Relaxed structures: Pm-3m ZrIr3(110) on Cmce P(010)

2 cells of ZrIr3(110) on 3 of P(010), with [1-10] along [10-1]; the film is strained by +2.1% and −1.5% in the plane and +0.0% along its normal. The learned potential PET-MAD placed the film on the substrate, for up to three pairs of terminations. DFT then relaxed up to 6 Å on each side of the interface, with the rest of the substrate held and the rest of the film rigid, and the same atoms of each slab alone.

The interface (30 Ir, 60 P and 10 Zr atoms), relaxed in r2SCAN+rVV10:
100
Lattice="3.2871 4.4837 0 -6.5743 4.4837 0 0 0 50.4" pbc="T T F"
P -0.008 0.436 6.522
P -1.651 1.893 6.529
P -3.295 4.92 6.522
P -0.008 4.92 6.522
P -4.939 6.376 6.529
P -1.651 6.376 6.529
P -1.651 2.674 8.619
P 1.636 2.674 8.619
P -3.296 4.137 8.614
P -0.009 4.137 8.614
P -1.651 7.158 8.619
P -3.296 8.621 8.614
P 0 1.855 11.834
P -4.931 4.871 11.834
P -1.644 4.871 11.834
P 1.644 4.871 11.834
P -3.287 6.339 11.834
P 0 6.339 11.834
P -3.287 2.629 13.945
P 0 2.629 13.945
P -4.931 4.097 13.945
P -1.644 4.097 13.945
P 1.644 4.097 13.945
P -3.287 7.112 13.945
P 0 0.387 17.164
P -1.644 1.855 17.164
P -3.287 4.871 17.164
P 0 4.871 17.164
P -4.931 6.339 17.164
P -1.644 6.339 17.164
P -1.644 2.629 19.275
P 1.644 2.629 19.275
P -3.287 4.097 19.275
P 0 4.097 19.275
P -1.644 7.112 19.275
P -3.287 8.58 19.275
P 0 1.855 22.494
P -4.931 4.871 22.494
P -1.644 4.871 22.494
P 1.644 4.871 22.494
P -3.287 6.339 22.494
P 0 6.339 22.494
P -3.287 2.629 24.605
P 0 2.629 24.605
P -4.931 4.097 24.605
P -1.644 4.097 24.605
P 1.644 4.097 24.605
P -3.287 7.112 24.605
P -1.534 1.861 27.688
P -3.388 4.579 27.693
P 0.108 4.799 27.79
P -1.745 6.127 27.791
P -0.012 0.268 27.952
P -4.911 6.171 27.951
P -1.599 2.589 29.796
P -3.322 3.846 29.799
P 0.037 4.846 30.01
P -1.674 6.074 30.01
P -4.719 6.791 30.131
P -3.491 8.611 30.13
Ir 0.022 3.082 31.35
Ir 1.688 5.447 31.407
Ir -3.324 5.471 31.408
Ir -1.657 7.836 31.352
Ir -2.462 3.217 32.814
Ir -5.749 5.459 32.916
Zr -0.818 5.459 32.912
Zr -4.105 7.701 33.013
Ir -0.01 3.217 34.213
Ir -3.271 5.451 34.215
Ir 1.635 5.467 34.215
Ir -1.627 7.701 34.214
Zr -2.462 3.217 35.617
Zr -5.749 5.459 35.629
Ir -0.818 5.459 35.601
Ir -4.105 7.7 35.645
Ir 0.004 3.217 37.011
Ir -3.283 5.459 37.011
Ir 1.647 5.459 37.01
Ir -1.64 7.701 37.01
Ir -2.463 3.216 38.405
Ir -5.75 5.458 38.405
Zr -0.819 5.458 38.405
Zr -4.106 7.7 38.405
Ir 0.008 3.225 39.795
Ir 1.646 5.449 39.796
Ir -3.279 5.467 39.795
Ir -1.641 7.691 39.796
Zr -2.462 3.217 41.156
Zr -5.749 5.458 41.156
Ir -0.817 5.457 41.222
Ir -4.104 7.699 41.222
Ir 0.013 3.214 42.634
Ir -3.274 5.456 42.634
Ir 1.643 5.456 42.634
Ir -1.645 7.698 42.634
Ir -2.462 3.213 43.811
Ir -5.749 5.455 43.811
Zr -0.815 5.457 43.895
Zr -4.102 7.699 43.895

The strained slab of Pm-3m ZrIr3(110) alone (30 Ir and 10 Zr atoms), relaxed in r2SCAN+rVV10:
40
Lattice="3.2871 4.4837 0 -6.5743 4.4837 0 0 0 25.6" pbc="T T F"
Ir -0.007 3.206 6.643
Ir -3.295 5.447 6.643
Ir 1.655 5.461 6.643
Ir -1.633 7.702 6.643
Ir -2.463 3.212 7.921
Ir -5.751 5.454 7.921
Zr -0.82 5.454 7.888
Zr -4.107 7.696 7.888
Ir -0.001 3.208 9.287
Ir -3.288 5.45 9.287
Ir 1.648 5.458 9.287
Ir -1.639 7.7 9.287
Zr -2.463 3.212 10.7
Zr -5.75 5.454 10.7
Ir -0.82 5.454 10.68
Ir -4.107 7.696 10.68
Ir 0.002 3.212 12.065
Ir -3.285 5.454 12.065
Ir 1.645 5.454 12.063
Ir -1.642 7.696 12.063
Ir -2.465 3.211 13.458
Ir -5.752 5.453 13.458
Zr -0.82 5.454 13.458
Zr -4.108 7.695 13.458
Ir 0.006 3.22 14.848
Ir 1.644 5.444 14.849
Ir -3.281 5.462 14.848
Ir -1.643 7.686 14.849
Zr -2.463 3.212 16.209
Zr -5.751 5.454 16.209
Ir -0.819 5.453 16.275
Ir -4.106 7.695 16.275
Ir 0.011 3.209 17.688
Ir -3.276 5.451 17.688
Ir 1.641 5.452 17.688
Ir -1.646 7.694 17.688
Ir -2.464 3.208 18.865
Ir -5.751 5.45 18.865
Zr -0.817 5.452 18.948
Zr -4.104 7.694 18.948
